Relaxed crystal structures

Ba3FeNbO7 (I4mm), relaxed in r2SCAN:
{"group": "I4mm", "cell": {"a": 4.018, "c": 22.427}, "sites": [["Ba", "2a", 0, 0, 0.994], ["Ba", "2a", 0, 0, 0.1616], ["Ba", "2a", 0, 0, 0.3652], ["Fe", "2a", 0, 0, 0.5679], ["Nb", "2a", 0, 0, 0.7712], ["O", "2a", 0, 0, 0.4814], ["O", "2a", 0, 0, 0.6874], ["O", "2a", 0, 0, 0.8631], ["O", "4b", 0, 0.5, 0.0792], ["O", "4b", 0, 0.5, 0.2751]]}

Sr3FeAlO7 (I4mm), relaxed in r2SCAN:
{"group": "I4mm", "cell": {"a": 3.768, "c": 20.391}, "sites": [["Sr", "2a", 0, 0, 0.997], ["Sr", "2a", 0, 0, 0.1839], ["Sr", "2a", 0, 0, 0.3663], ["Fe", "2a", 0, 0, 0.5862], ["Al", "2a", 0, 0, 0.7838], ["O", "2a", 0, 0, 0.4928], ["O", "2a", 0, 0, 0.674], ["O", "2a", 0, 0, 0.8761], ["O", "4b", 0, 0.5, 0.0846], ["O", "4b", 0, 0.5, 0.2752]]}
